Relaxed structures from a DFT study of the etch step (*N)2(*NH)SiF + H2O(g) → (*N)(*NH)SiF(OH) + *NH (H2O breaking the Si-N back bond (to *N)) on amorphous Si3N4 with 4.3 NH2 and 4.3 NH per nm²

They can include metastable forms, forms that only their symmetry keeps from distorting, and reference structures, such as a clean host or a free molecule. Many lattices were held, and may come from another functional. Learned potentials proposed many of the starting structures, and made any amorphous part.

A slab (1 F, 28 H, 45 N, 1 O and 31 Si atoms), relaxed in r2SCAN+rVV10 with the first 39 atoms held:
106
Lattice="10.7284 0 0 0.5929 10.8538 0 0 0 22.5" pbc="T T F"
H 2.188 4.547 6
H 5.754 2.33 6.18
H 10.494 4.261 6.169
H 3.997 7.335 6.398
H 6.981 8.052 6.418
H 3.483 2.948 6.589
H 6.258 10.457 6.727
H 5.228 4.859 6.786
Si 1.007 4.577 6.898
H 1.956 8.568 7.009
H 10.335 1.802 7.179
N 3.734 6.919 7.282
Si 5.192 1.868 7.478
N 3.711 2.662 7.536
N 8.811 6.255 7.483
H 2.967 10.382 7.474
N 5.474 0.144 7.553
H 8.732 0.884 7.606
H 11.187 8.916 7.608
N 0.959 6.191 7.706
Si 7.428 7.49 7.714
N 8.138 0.096 7.828
Si 4.791 5.75 7.882
Si 2.231 7.385 7.867
N 10.335 8.554 8.019
N 1.193 3.546 8.275
Si 10.277 6.88 8.401
N 3.258 10.443 8.433
Si 10.619 2.415 8.501
N 6.178 6.616 8.522
Si 6.697 0.455 8.707
N 6.376 2.136 8.839
Si 2.889 3.427 8.774
Si 9.291 9.658 8.783
Si 8.696 4.95 8.914
N 7.897 8.588 8.904
N 9.094 3.269 8.985
N 3.942 4.813 9.137
N 2.371 7.853 9.543
Si 2.239 0.791 9.623
N 0.52 1.144 9.578
Si 3.475 9.255 9.631
Si 7.53 3.032 9.782
N 9.795 5.945 9.782
N 7.256 4.733 9.865
N 3.069 2.251 10.018
N 4.963 8.619 10.042
Si 6.632 8.898 10.045
Si 6.422 6.189 10.213
N 7.044 10.533 10.336
N 9.598 10.569 10.319
Si 3.947 5.048 10.843
N 3.355 10.534 10.814
Si 10.491 0.276 10.916
Si 1.955 7.048 11.089
N 7.056 7.56 11.079
N 8.082 2.544 11.332
N 2.328 5.334 11.299
N 5.018 6.254 11.259
Si 10.042 5.744 11.438
Si 8.34 10.404 11.5
N 4.647 3.726 11.626
Si 4.663 7.904 11.637
N 0.912 9.674 11.605
Si 3.627 2.41 11.667
N 11.089 7.066 11.686
N 10.587 4.145 11.856
H 7.326 2.534 12.01
N 2.988 7.959 12.167
N 10.494 1.346 12.316
Si 9.536 2.804 12.267
N 8.906 8.915 12.326
Si 4.205 10.6 12.306
N 4.529 1.158 12.396
Si 1.493 4.284 12.438
Si 10.563 8.565 12.358
H 5.161 3.931 12.477
N 8.724 6.033 12.523
Si 7.905 7.537 12.544
N 2.201 2.688 12.627
N 5.205 9.229 12.628
N 7.25 0.358 12.928
Si 2.029 9.295 12.871
Si 1.257 1.376 13.276
N 2.82 10.739 13.368
Si 5.851 1.177 13.464
H 9.051 5.788 13.455
H 5.426 9.06 13.601
H 7.801 0.019 13.712
O 6.213 2.694 13.909
N 8.887 3.062 13.89
N 0.735 8.718 13.859
H 7.212 2.809 14.027
N 1.492 5.101 13.962
H 8.798 4.053 14.09
H 2.202 5.813 14.082
N 7.135 7.581 14.071
H 6.779 6.759 14.533
H 0.821 7.934 14.494
H 9.539 2.696 14.583
H 7.186 8.382 14.679
F 5.402 0.363 14.779
H 1.429 4.526 14.791
N 0.766 1.814 14.882
H 0.246 1.067 15.334
H 1.56 2.016 15.482

A slab (1 F, 28 H, 45 N, 1 O and 31 Si atoms), relaxed in r2SCAN+rVV10 with the first 39 atoms held:
106
Lattice="10.7284 0 0 0.5929 10.8538 0 0 0 22.5" pbc="T T F"
H 2.188 4.547 6
H 5.754 2.33 6.18
H 10.494 4.26 6.169
H 3.997 7.335 6.398
H 6.981 8.052 6.418
H 3.483 2.948 6.589
H 6.258 10.457 6.727
H 5.228 4.858 6.786
Si 1.007 4.578 6.898
H 1.956 8.568 7.009
H 10.335 1.802 7.178
N 3.734 6.919 7.282
Si 5.192 1.868 7.478
N 3.711 2.662 7.536
N 8.811 6.255 7.483
H 2.967 10.382 7.474
N 5.474 0.144 7.553
H 8.732 0.884 7.606
H 11.187 8.916 7.608
N 0.959 6.191 7.706
Si 7.428 7.49 7.714
N 8.138 0.096 7.828
Si 4.791 5.75 7.882
Si 2.231 7.385 7.867
N 10.335 8.554 8.019
N 1.193 3.546 8.276
Si 10.277 6.88 8.401
N 3.258 10.443 8.433
Si 10.619 2.415 8.501
N 6.178 6.616 8.522
Si 6.696 0.455 8.708
N 6.376 2.136 8.84
Si 2.89 3.427 8.774
Si 9.291 9.658 8.783
Si 8.696 4.95 8.914
N 7.897 8.588 8.904
N 9.094 3.269 8.985
N 3.942 4.813 9.137
N 2.371 7.853 9.543
Si 2.239 0.79 9.621
N 0.519 1.137 9.572
Si 3.472 9.257 9.631
Si 7.532 3.031 9.78
N 9.805 5.937 9.783
N 7.254 4.731 9.864
N 3.07 2.248 10.012
N 4.96 8.624 10.036
Si 6.628 8.905 10.041
Si 6.422 6.192 10.213
N 7.048 10.537 10.339
N 9.601 10.559 10.326
Si 3.939 5.057 10.839
N 3.353 10.537 10.816
Si 10.499 0.263 10.912
Si 1.946 7.053 11.091
N 7.045 7.573 11.077
N 8.082 2.531 11.333
N 2.317 5.338 11.291
N 5.017 6.258 11.257
Si 10.032 5.74 11.449
Si 8.342 10.409 11.508
N 4.642 3.734 11.612
Si 4.665 7.909 11.635
N 0.909 9.663 11.613
Si 3.628 2.415 11.657
N 11.079 7.063 11.702
N 10.581 4.149 11.896
H 7.324 2.63 12.003
N 2.988 7.96 12.168
N 10.509 1.34 12.301
Si 9.546 2.792 12.26
Si 4.211 10.608 12.308
N 4.536 1.168 12.393
Si 1.504 4.287 12.448
Si 10.558 8.561 12.379
N 8.895 8.908 12.353
H 5.144 3.938 12.47
N 8.688 6.018 12.485
Si 7.89 7.523 12.543
N 2.207 2.689 12.616
N 5.207 9.237 12.623
N 7.271 0.375 12.95
Si 2.033 9.297 12.877
Si 1.264 1.383 13.273
H 8.733 5.491 13.347
Si 5.87 1.229 13.445
N 2.825 10.744 13.369
H 5.464 9.051 13.585
H 8.274 10.727 13.731
O 6.191 2.778 13.821
H 7.155 3.024 13.947
N 8.894 3.054 13.886
N 0.74 8.724 13.872
N 1.551 5.087 13.976
H 2.177 5.879 14.049
N 7.055 7.557 14.047
H 8.925 2.176 14.398
H 9.5 3.674 14.418
H 6.782 6.697 14.5
H 0.821 7.955 14.525
H 7.277 8.272 14.723
F 5.45 0.47 14.8
H 1.606 4.507 14.802
N 0.807 1.866 14.871
H 0.186 1.207 15.33
H 1.621 1.959 15.471
